Relaxed point defects in Cu2InAlTe4 (I-4)

Each is one defect in a periodic cell, named by the atoms that it adds and removes. Nearby atoms may have rearranged, and its site needn't be the most stable one. Unless it was free, the lattice is the bulk crystal's, which may come from another functional.

One interstitial H atom (Al6Cu12HIn6Te24, charge +1), loosely relaxed in r2SCAN+rVV10:
49
Lattice="3.0532 -9.1595 -6.0909 3.0532 9.1595 -6.0909 9.1595 -3.0532 6.0909" pbc="T T T"
Cu 6.125 -3.04 -9.141
Al 9.236 -0.031 -9.055
Cu 5.988 3.162 -9.049
Te 4.506 -4.424 -7.687
Te 7.72 -1.66 -7.668
Te 4.498 1.641 -7.658
In 6.188 -6.02 -6.154
Cu 3.077 -3.024 -6.098
Cu 9.181 -3.05 -6.085
In 6.135 0.011 -6.076
In 12.232 -0.011 -6.068
Cu 3.068 3.063 -6.081
In 6.143 6.067 -6.075
Te 7.796 -4.489 -4.485
Te 13.899 -4.48 -4.506
Te 4.471 -1.592 -4.504
Te 10.563 -1.595 -4.497
Te 7.782 1.614 -4.492
Te 4.459 4.504 -4.494
Te 4.528 -7.607 -4.415
Al 6.127 -3.036 -3.056
Al 12.22 -3.045 -3.055
Cu 3.083 0.023 -3.055
Al 12.157 3.05 -3.069
Cu 9.191 -6.103 -3.044
Cu 9.168 0.005 -3.039
Al 6.127 3.062 -3.042
Te 10.797 -10.799 -1.592
Te 7.604 -7.49 -1.565
Te 4.702 -4.731 -1.604
Te 10.784 -4.701 -1.598
Te 1.505 -1.438 -1.637
Te 7.566 -1.391 -1.586
Te 4.678 1.395 -1.584
Te 10.772 1.391 -1.582
Te 7.568 4.722 -1.585
Cu 6.132 -6.114 0.019
In 9.185 -3.044 -0.013
Cu 0.06 -0.004 -0.047
Cu 6.14 0.016 0.003
In 9.18 3.069 -0.01
H 1.528 0.133 0.457
Te 10.807 -7.504 1.57
Te 7.499 -4.617 1.579
Te 4.727 -1.429 1.576
Te 10.833 -1.445 1.584
Te 7.531 1.465 1.586
Al 9.191 0.014 3.026
Cu 6.11 -3.03 3.061

One interstitial H atom (Al16Cu32HIn16Te64, charge -1), relaxed in r2SCAN+rVV10:
129
Lattice="0 -12.2127 -12.1818 -12.2127 0 -12.1818 12.2127 0 -12.1818" pbc="T T T"
Cu 0.001 -9.164 -33.495
Te -1.608 -10.558 -32.029
Cu -3.052 -9.166 -30.444
Te -4.465 -10.608 -28.861
Te 1.683 -10.617 -28.867
Te -1.643 -7.726 -28.86
Cu -3.061 -12.202 -27.403
Al 0.025 -9.172 -27.416
Cu -3.051 -6.127 -27.415
Al -0.013 -3.065 -27.396
Te 4.719 -10.851 -25.958
Te -1.439 -10.816 -25.957
Te 1.521 -7.534 -25.991
Te -1.412 -4.767 -25.969
Te -7.557 -10.816 -25.941
Te -4.676 -7.5 -25.94
In -3.059 -9.174 -24.373
In 3.098 -9.197 -24.389
Cu 0.061 -6.185 -24.399
Cu 6.113 -6.115 -24.356
In 3.037 -3.069 -24.353
In -2.964 -3.288 -24.139
Te -10.815 -10.776 -22.76
Te -4.714 -10.758 -22.764
Te 1.404 -10.76 -22.785
Te 7.51 -10.764 -22.772
Te -7.53 -7.598 -22.755
Te -1.34 -7.64 -22.822
Te 4.704 -7.559 -22.771
Te 1.362 -4.659 -22.761
Te -4.978 -4.642 -22.771
H -1.952 -4.622 -22.808
Te -1.376 -1.426 -22.742
Al -2.759 -5.656 -21.763
Al -9.108 -12.171 -21.306
Al -3.053 -12.207 -21.319
Al 3.041 -12.203 -21.323
Cu 0.013 -9.192 -21.298
Cu 6.11 -9.162 -21.321
Cu -5.998 -9.078 -21.263
Al -9.16 -6.106 -21.312
Al 3.039 -6.104 -21.327
Cu 0.05 -2.991 -21.255
Al -3.051 -0.001 -21.314
Te -4.301 -7.584 -20.044
Te -7.651 -10.509 -19.86
Te 4.491 -10.549 -19.859
Te -10.6 -7.773 -19.853
Te 1.605 -7.761 -19.854
Te 7.72 -7.768 -19.855
Te 4.501 -4.454 -19.864
Te -4.518 -1.658 -19.859
Te -1.624 -10.548 -19.846
Te -7.755 -4.468 -19.799
Te -1.565 -4.347 -19.778
Te 1.688 -1.617 -19.831
In -6.003 -6.175 -18.392
In -6.088 -12.201 -18.27
In 6.097 -12.211 -18.281
Cu -9.132 -9.156 -18.267
Cu 3.048 -9.159 -18.265
Cu -3.119 -9.077 -18.347
In -12.206 -6.115 -18.273
In -0.02 -6.102 -18.285
In 6.111 -6.103 -18.277
Cu 9.166 -3.057 -18.262
In 0.019 0 -18.277
Cu 3.095 -3.051 -18.244
Cu -3.083 -3.016 -18.227
Te -4.416 -10.594 -16.703
Te 1.648 -10.612 -16.683
Te -7.699 -7.694 -16.723
Te -1.669 -7.712 -16.696
Te 4.452 -7.708 -16.685
Te -10.564 -4.511 -16.665
Te -4.473 -4.516 -16.692
Te 1.647 -4.497 -16.697
Te 7.769 -4.512 -16.678
Te -7.765 -1.597 -16.672
Te -1.65 -1.577 -16.667
Te 4.5 -1.609 -16.66
Al -6.088 -9.167 -15.251
Cu -9.107 -6.113 -15.264
Cu 3.034 -6.107 -15.253
Cu 3.047 -12.21 -15.221
Al 6.1 -9.156 -15.22
Al -0.009 -9.149 -15.241
Cu -3.056 -6.102 -15.238
Al -6.106 -3.062 -15.233
Al 0.003 -3.049 -15.233
Al 6.173 -3.025 -15.18
Cu 3.079 -0.009 -15.226
Cu 9.149 -0.012 -15.22
Te -1.439 -10.817 -13.775
Te -4.659 -7.505 -13.77
Te 1.44 -7.498 -13.774
Te -7.547 -4.711 -13.758
Te -1.443 -4.71 -13.773
Te 4.637 -4.698 -13.814
Te -10.77 -1.402 -13.763
Te -4.669 -1.393 -13.768
Te 1.448 -1.392 -13.769
Te 7.688 -1.487 -13.687
Cu -0.001 -12.209 -12.182
In -3.05 -9.165 -12.194
In 3.027 -9.17 -12.183
Cu 5.993 -6.152 -12.221
Cu -0.001 -6.104 -12.179
In -3.051 -3.051 -12.194
In 3.058 -3.056 -12.193
Cu 6.183 -0.05 -12.206
Cu -6.108 0 -12.169
Cu -0.002 -0.003 -12.181
Te -1.396 -7.562 -10.592
Te -4.699 -4.658 -10.591
Te 1.402 -4.656 -10.592
Te -7.505 -1.458 -10.59
Te -1.401 -1.452 -10.59
Te 4.688 -1.416 -10.608
Al -3.047 -6.111 -9.136
Cu -6.097 -3.054 -9.135
Cu 0.002 -3.056 -9.138
Cu 5.986 -3.006 -9.077
Te -1.603 -4.453 -7.673
Te -4.49 -1.659 -7.673
Te 1.61 -1.658 -7.677
Cu 3.026 -3.045 -6.055
In -0.007 -0.001 -6.104
Te -1.647 -1.604 -4.497

One interstitial H atom (Al16Cu32HIn16Te64, atomic moments summing to 0.6 μB), relaxed in r2SCAN+rVV10:
129
Lattice="0 -12.2127 -12.1818 -12.2127 0 -12.1818 12.2127 0 -12.1818" pbc="T T T"
Te -1.588 -10.553 -32.056
Cu -3.045 -9.182 -30.46
Cu 3.06 -9.149 -30.432
Te -4.454 -10.618 -28.867
Te 1.655 -10.615 -28.867
Te -1.651 -7.722 -28.875
Al -6.109 -9.172 -27.413
Al 0.002 -9.165 -27.412
Cu -3.057 -6.13 -27.42
Cu 3.045 -6.087 -27.395
Te 4.665 -10.82 -25.958
Te -1.438 -4.738 -25.969
Te -7.556 -10.827 -25.948
Te -1.442 -10.822 -25.949
Te -4.671 -7.509 -25.949
Te 1.442 -7.507 -25.949
In -3.057 -9.166 -24.373
In 3.056 -9.166 -24.374
Cu -6.117 -6.124 -24.357
Cu -0.005 -6.12 -24.358
Cu 11.843 -11.974 -24.119
H 10.818 -11.126 -23.247
Te -4.715 -10.757 -22.768
Te 1.398 -10.762 -22.773
Te 7.507 -10.777 -22.789
Te -7.515 -7.553 -22.76
Te -1.405 -7.564 -22.77
Te 4.726 -7.577 -22.778
Te -4.737 -4.676 -22.76
Te 1.427 -4.692 -22.781
Te -10.771 -10.722 -22.726
Te -1.42 -1.645 -22.71
Al 9.217 -12.206 -21.382
Al -3.061 -12.211 -21.318
Cu -6.115 -9.159 -21.312
Cu -0.001 -9.164 -21.316
Cu 6.121 -9.181 -21.321
Cu -12.176 -9.118 -21.277
Al -3.059 -6.115 -21.318
Al 3.079 -6.13 -21.319
Cu 0.06 -3.153 -21.261
Cu 6.105 -3.063 -21.312
Cu -6.093 -3.038 -21.304
Te 4.503 -10.561 -19.86
Te -1.62 -10.549 -19.857
Te -4.508 -7.763 -19.852
Te 1.618 -7.776 -19.859
Te 7.727 -7.778 -19.864
Te 4.499 -4.46 -19.851
Te -4.479 -1.63 -19.867
Te -7.724 -10.549 -19.848
Te -10.585 -7.72 -19.817
Te -1.623 -4.465 -19.836
Te -7.715 -4.42 -19.842
Te 1.622 -1.67 -19.849
In -0.007 -12.209 -18.285
Cu -3.059 -9.153 -18.268
Cu 3.065 -9.169 -18.269
In -6.111 -6.095 -18.274
In 0.01 -6.112 -18.284
In 6.112 -6.126 -18.284
Cu 3.061 -3.067 -18.256
Cu 9.149 -3.066 -18.273
Cu -3.064 -3.04 -18.268
In -6.113 -0.017 -18.275
In 0 -0.003 -18.286
In 6.094 -0.002 -18.283
Cu -9.164 -3.038 -18.244
Te -4.478 -10.598 -16.694
Te 1.663 -10.617 -16.691
Te -7.765 -7.688 -16.666
Te -1.666 -7.685 -16.693
Te 4.451 -7.712 -16.678
Te -4.466 -4.485 -16.675
Te 1.655 -4.512 -16.676
Te 7.758 -4.517 -16.683
Te -1.653 -1.601 -16.681
Te 4.453 -1.607 -16.677
Te -10.57 -4.459 -16.636
Te -7.794 -1.576 -16.643
Al 0.02 -9.125 -15.282
Cu 9.107 -0.031 -15.284
Al -6.107 -9.137 -15.215
Cu -3.066 -6.092 -15.223
Cu 3.052 -6.116 -15.219
Al -0.001 -3.053 -15.228
Al 6.106 -3.064 -15.23
Al -6.127 -3.041 -15.219
Al 12.198 -3 -15.181
Cu -9.236 -0.018 -15.157
Cu -3.055 -0.002 -15.226
Cu 3.051 -0.003 -15.228
Te -1.503 -10.772 -13.913
Te -4.663 -7.488 -13.751
Te 1.436 -7.501 -13.759
Te -1.445 -4.708 -13.765
Te 4.664 -4.719 -13.764
Te -4.668 -1.389 -13.762
Te 1.441 -1.394 -13.765
Te 7.547 -1.406 -13.761
Te -7.584 -4.675 -13.743
Te -10.925 -1.277 -13.632
In -3.03 -9.178 -12.18
In 3.067 -9.154 -12.193
Cu -6.122 -6.089 -12.179
Cu -0.001 -6.094 -12.17
In -3.058 -3.051 -12.189
In 3.057 -3.052 -12.193
In 9.122 -3.131 -12.219
In -9.214 -2.994 -12.194
Cu -6.113 -0.001 -12.169
Cu -0.002 -0.002 -12.173
Cu 6.096 -0.006 -12.183
Te -1.379 -7.564 -10.587
Te -4.706 -4.656 -10.587
Te 1.4 -4.644 -10.587
Te -7.503 -1.462 -10.585
Te 4.708 -1.454 -10.59
Te -1.405 -1.449 -10.587
Al -3.046 -6.114 -9.143
Al 3.059 -6.08 -9.124
Cu -0.002 -3.047 -9.131
Al -9.142 -0.009 -9.126
Al 3.053 -0.001 -9.138
Te -1.611 -4.449 -7.677
Te -4.502 -1.66 -7.674
Te 1.609 -1.656 -7.672
In 0.002 -6.071 -6.064
Te -1.664 -1.61 -4.517

Sb in place of one Te atom (Al16Cu32In16SbTe63, charge -1), relaxed in r2SCAN+rVV10:
128
Lattice="0 -12.2127 -12.1818 -12.2127 0 -12.1818 12.2127 0 -12.1818" pbc="T T T"
Cu -0.009 -9.167 -33.489
Te -1.634 -10.548 -32.019
Cu -3.067 -9.157 -30.43
Te -4.46 -10.609 -28.851
Te 1.648 -10.616 -28.87
Te -1.65 -7.702 -28.862
Cu -9.153 -12.203 -27.396
Al -6.122 -9.173 -27.391
Al 0 -9.164 -27.415
Cu -3.053 -6.11 -27.401
Te 4.665 -10.818 -25.95
Te -7.562 -10.791 -25.934
Te -1.441 -10.819 -25.945
Te -4.665 -7.503 -25.947
Te 1.441 -7.501 -25.948
Te -1.446 -4.709 -25.945
Cu -6.126 -12.21 -24.354
Cu 6.112 -12.209 -24.355
In -3.06 -9.164 -24.367
In 3.056 -9.158 -24.374
Cu -6.112 -6.115 -24.354
Cu 0.003 -6.102 -24.354
Cu 6.106 -6.102 -24.357
In -3.063 -3.063 -24.353
In -9.264 -9.266 -24.254
Te -4.717 -10.76 -22.768
Te 1.403 -10.76 -22.772
Te 7.515 -10.755 -22.776
Te -7.518 -7.566 -22.794
Te -1.4 -7.558 -22.773
Te 4.707 -7.557 -22.77
Te -4.717 -4.666 -22.764
Te 1.406 -4.644 -22.778
Te -1.406 -1.459 -22.784
Sb -10.945 -10.786 -22.741
Al -9.221 -12.165 -21.374
Cu -6.122 -9.152 -21.316
Cu 0.002 -9.158 -21.315
Cu 6.11 -9.16 -21.316
Al -9.145 -6.129 -21.325
Al -3.054 -6.107 -21.313
Al 3.052 -6.097 -21.321
Cu -6.109 -3.056 -21.312
Cu 6.109 -3.051 -21.311
Cu 0.007 -3.041 -21.314
Al -3.044 0.001 -21.32
Te -7.72 -10.562 -19.864
Te -1.611 -10.556 -19.858
Te 4.497 -10.555 -19.855
Te -10.605 -7.774 -19.859
Te -4.494 -7.769 -19.857
Te 1.614 -7.761 -19.857
Te 7.723 -7.764 -19.86
Te -7.723 -4.449 -19.854
Te -1.609 -4.443 -19.86
Te 4.499 -4.446 -19.851
Te -4.495 -1.659 -19.859
Te 1.632 -1.674 -19.852
In -6.115 -12.199 -18.291
In 0.003 -12.209 -18.274
Cu -9.154 -9.164 -18.272
Cu -3.051 -9.159 -18.264
Cu 3.053 -9.16 -18.263
In -12.195 -6.11 -18.286
In -6.106 -6.107 -18.284
In -0.001 -6.102 -18.278
In 6.108 -6.114 -18.282
Cu -9.158 -3.052 -18.261
Cu -3.05 -3.051 -18.264
Cu 3.057 -3.059 -18.254
Cu 9.163 -3.058 -18.262
In -6.102 -0.003 -18.274
In 0.008 -0.013 -18.311
Te -4.455 -10.612 -16.683
Te 1.652 -10.609 -16.677
Te -7.761 -7.707 -16.68
Te -1.65 -7.708 -16.681
Te 4.457 -7.707 -16.68
Te -10.56 -4.503 -16.677
Te -4.452 -4.505 -16.68
Te 1.654 -4.509 -16.674
Te 7.759 -4.509 -16.679
Te -7.762 -1.597 -16.676
Te -1.65 -1.595 -16.681
Te 4.46 -1.601 -16.679
Al -6.102 -9.156 -15.229
Al 0.014 -9.14 -15.208
Cu -9.157 -6.105 -15.224
Cu -3.05 -6.108 -15.224
Cu 3.058 -6.108 -15.225
Al -12.205 -3.053 -15.222
Al -6.106 -3.051 -15.225
Al -0.004 -3.056 -15.23
Al 6.108 -3.052 -15.225
Cu -3.055 -0.003 -15.221
Cu 3.052 -0.001 -15.228
Te -1.447 -10.822 -13.789
Te -4.662 -7.502 -13.76
Te 1.48 -7.516 -13.76
Te -7.553 -4.705 -13.763
Te -1.435 -4.719 -13.762
Te 4.668 -4.715 -13.767
Te -10.779 -1.388 -13.772
Te -4.67 -1.39 -13.761
Te 1.443 -1.399 -13.764
Te 7.552 -1.398 -13.764
Cu 0.001 -12.206 -12.185
In -3.027 -9.16 -12.192
Cu 0.018 -6.126 -12.182
In -3.055 -3.057 -12.201
In 3.051 -3.063 -12.187
In -9.149 -3.019 -12.185
Cu 0.001 -0.004 -12.172
Te -1.395 -7.553 -10.58
Te 1.402 -4.662 -10.585
Te -4.713 -4.644 -10.591
Te -7.501 -1.451 -10.568
Te -1.405 -1.456 -10.59
Te 4.707 -1.452 -10.593
Al -3.055 -6.102 -9.154
Cu -0.001 -3.059 -9.135
Al -3.059 0 -9.139
Al 3.056 -0.002 -9.135
Te -1.612 -4.455 -7.674
Te -4.493 -1.659 -7.668
Te 1.61 -1.659 -7.674
Te -1.651 -1.604 -4.499
Cu -3.058 -0.002 -3.051

Sb in place of one Te atom (Al16Cu32In16SbTe63, atomic moments summing to 0.7 μB), relaxed in r2SCAN+rVV10:
128
Lattice="0 -12.2127 -12.1818 -12.2127 0 -12.1818 12.2127 0 -12.1818" pbc="T T T"
Te -1.64 -10.546 -32.005
Te -4.457 -10.609 -28.853
Te 1.655 -10.616 -28.869
Te -1.648 -7.698 -28.861
Cu -9.149 -12.203 -27.403
Al 0.004 -9.162 -27.415
Cu -3.049 -6.105 -27.403
Te 4.665 -10.821 -25.95
Te -7.547 -10.8 -25.948
Te -1.44 -10.82 -25.949
Te -4.66 -7.496 -25.946
Te 1.444 -7.499 -25.949
Te -1.436 -4.71 -25.945
Cu -6.121 -12.207 -24.354
Cu 6.109 -12.21 -24.355
Cu 12.192 -12.203 -24.368
In -3.055 -9.163 -24.373
In 3.057 -9.159 -24.375
Cu 0.006 -6.104 -24.354
In -9.26 -9.275 -24.309
Cu -6.11 -6.115 -24.349
Te -4.715 -10.756 -22.769
Te 1.4 -10.759 -22.773
Te 7.51 -10.755 -22.778
Te -7.519 -7.585 -22.804
Te -1.396 -7.558 -22.775
Te 4.71 -7.556 -22.774
Te -4.714 -4.654 -22.768
Te 1.404 -4.643 -22.779
Te -1.388 -1.454 -22.759
Sb -10.935 -10.767 -22.726
Al -9.215 -12.196 -21.369
Al 9.161 -12.203 -21.316
Cu -6.123 -9.155 -21.314
Cu 0.002 -9.159 -21.317
Cu 6.11 -9.158 -21.319
Cu 12.184 -9.165 -21.301
Al -9.147 -6.129 -21.344
Al -3.055 -6.113 -21.32
Al 3.053 -6.1 -21.325
Cu -6.113 -3.058 -21.312
Cu 0.01 -3.052 -21.304
Cu 6.108 -3.052 -21.311
Te -7.726 -10.566 -19.865
Te -1.613 -10.552 -19.86
Te 4.497 -10.552 -19.861
Te -10.599 -7.785 -19.869
Te -4.498 -7.773 -19.859
Te 1.613 -7.763 -19.861
Te 7.723 -7.765 -19.862
Te -7.729 -4.454 -19.859
Te -1.615 -4.446 -19.861
Te 4.496 -4.445 -19.854
Te -4.495 -1.664 -19.862
Te 1.632 -1.687 -19.839
In -6.118 -12.209 -18.292
In 0.004 -12.208 -18.287
In 6.113 -12.21 -18.283
Cu -9.151 -9.163 -18.27
Cu -3.053 -9.16 -18.265
Cu 3.054 -9.159 -18.268
In -6.105 -6.105 -18.288
In 0.001 -6.104 -18.285
In 6.107 -6.113 -18.29
Cu -9.157 -3.052 -18.264
Cu -3.05 -3.051 -18.264
Cu 9.161 -3.059 -18.267
In 0.01 -0.013 -18.304
Cu 9.142 -9.148 -18.244
Cu 3.06 -3.07 -18.245
Te -4.456 -10.613 -16.686
Te 1.656 -10.612 -16.683
Te -7.763 -7.702 -16.683
Te -1.656 -7.704 -16.689
Te 4.452 -7.705 -16.685
Te -10.557 -4.504 -16.682
Te -4.45 -4.505 -16.684
Te 1.653 -4.515 -16.671
Te 7.762 -4.51 -16.681
Te -7.761 -1.596 -16.685
Te -1.653 -1.595 -16.681
Te 4.457 -1.604 -16.674
Al -6.106 -9.159 -15.232
Al 6.098 -9.161 -15.223
Al 0.015 -9.137 -15.231
Cu -9.158 -6.102 -15.224
Cu -3.05 -6.106 -15.225
Cu 3.056 -6.114 -15.224
Al -0.005 -3.056 -15.23
Al 6.108 -3.06 -15.228
Al -6.106 -3.049 -15.232
Cu -3.055 -0.002 -15.223
Cu 3.053 -0.002 -15.226
Cu 9.152 -0.007 -15.236
Te -1.449 -10.811 -13.79
Te -4.665 -7.498 -13.768
Te 1.468 -7.511 -13.765
Te -7.551 -4.706 -13.768
Te -1.437 -4.72 -13.762
Te 4.666 -4.721 -13.764
Te -10.769 -1.38 -13.764
Te -4.671 -1.386 -13.764
Te 1.442 -1.396 -13.766
Te 7.551 -1.396 -13.761
In -3.042 -9.154 -12.195
Cu -6.107 -6.101 -12.178
Cu 0.013 -6.121 -12.181
In -3.054 -3.053 -12.203
In 3.051 -3.059 -12.192
In 9.161 -3.056 -12.19
In -9.144 -3.029 -12.184
Cu 0.001 -0.002 -12.174
Te -1.402 -7.55 -10.586
Te 1.398 -4.659 -10.59
Te -4.716 -4.642 -10.594
Te -7.493 -1.453 -10.571
Te -1.401 -1.455 -10.593
Te 4.708 -1.454 -10.594
Al -3.062 -6.099 -9.155
Cu -0.001 -3.056 -9.136
Al -3.056 0 -9.143
Al 3.054 -0.002 -9.14
Te -1.61 -4.453 -7.676
Te -4.492 -1.66 -7.67
Te 1.611 -1.662 -7.678
In 0.014 -6.115 -6.114
Te -1.652 -1.6 -4.503
Al 0.006 -3.049 -3.05

One Cu vacancy (Al8Cu15In8Te32), relaxed in r2SCAN+rVV10:
63
Lattice="-12.2127 0 0 0 -12.2127 0 18.3191 18.3191 12.1818" pbc="T T T"
In -9.206 -9.195 0.046
Cu -6.108 -6.106 0
Cu -0.003 -6.106 0
In -3.01 -3.015 0.046
Cu -6.11 0 0
Te -1.348 -1.351 1.523
Te 1.345 1.351 1.52
Te -7.511 -7.556 1.581
Te -1.391 -7.577 1.582
Te -4.704 -4.656 1.58
Te 1.387 -4.636 1.582
Te -7.512 -1.452 1.586
Te -4.705 1.451 1.585
Al -3.043 -6.111 3.036
Al 3.038 -6.102 3.036
Cu -6.112 -3.058 3.038
Cu -0.043 -3 3.005
Al -3.04 -0.041 3.023
Al 3.035 0.041 3.024
Cu 0.04 2.994 3.002
Cu -6.103 3.057 3.038
Te 4.496 -4.45 4.504
Te -1.597 -4.437 4.492
Te -4.511 -1.668 4.507
Te 1.605 -1.654 4.491
Te -1.61 1.654 4.491
Te 4.507 1.668 4.506
Te 1.592 4.436 4.491
Te -4.5 4.451 4.505
Cu 3.041 -3.05 6.089
In -0.003 0 6.08
In 6.104 0 6.092
Cu -3.045 3.05 6.089
Cu 3.053 3.063 6.092
In -0.003 6.105 6.09
In 6.103 6.106 6.102
Cu 9.155 9.148 6.093
Te 1.652 1.609 7.677
Te 7.772 1.597 7.676
Te 4.45 4.498 7.69
Te 10.54 4.511 7.69
Te 1.667 7.701 7.688
Te 7.758 7.713 7.69
Te 4.436 10.616 7.676
Te 10.555 10.603 7.677
Al 12.214 3.066 9.147
Al 12.207 9.147 9.146
Cu 3.047 12.219 9.144
Cu 9.161 12.207 9.144
Al 6.146 3.071 9.16
Cu 3.104 6.147 9.174
Cu 9.103 6.066 9.175
Al 6.063 9.142 9.159
Te 13.68 4.718 10.6
Te 10.739 7.496 10.599
Te 7.555 10.809 10.596
Te 13.662 10.809 10.601
Te 4.653 13.617 10.596
Te 10.759 13.616 10.602
Te 7.456 4.763 10.661
Te 4.751 7.451 10.658
In 15.301 9.115 12.136
In 9.12 15.311 12.136
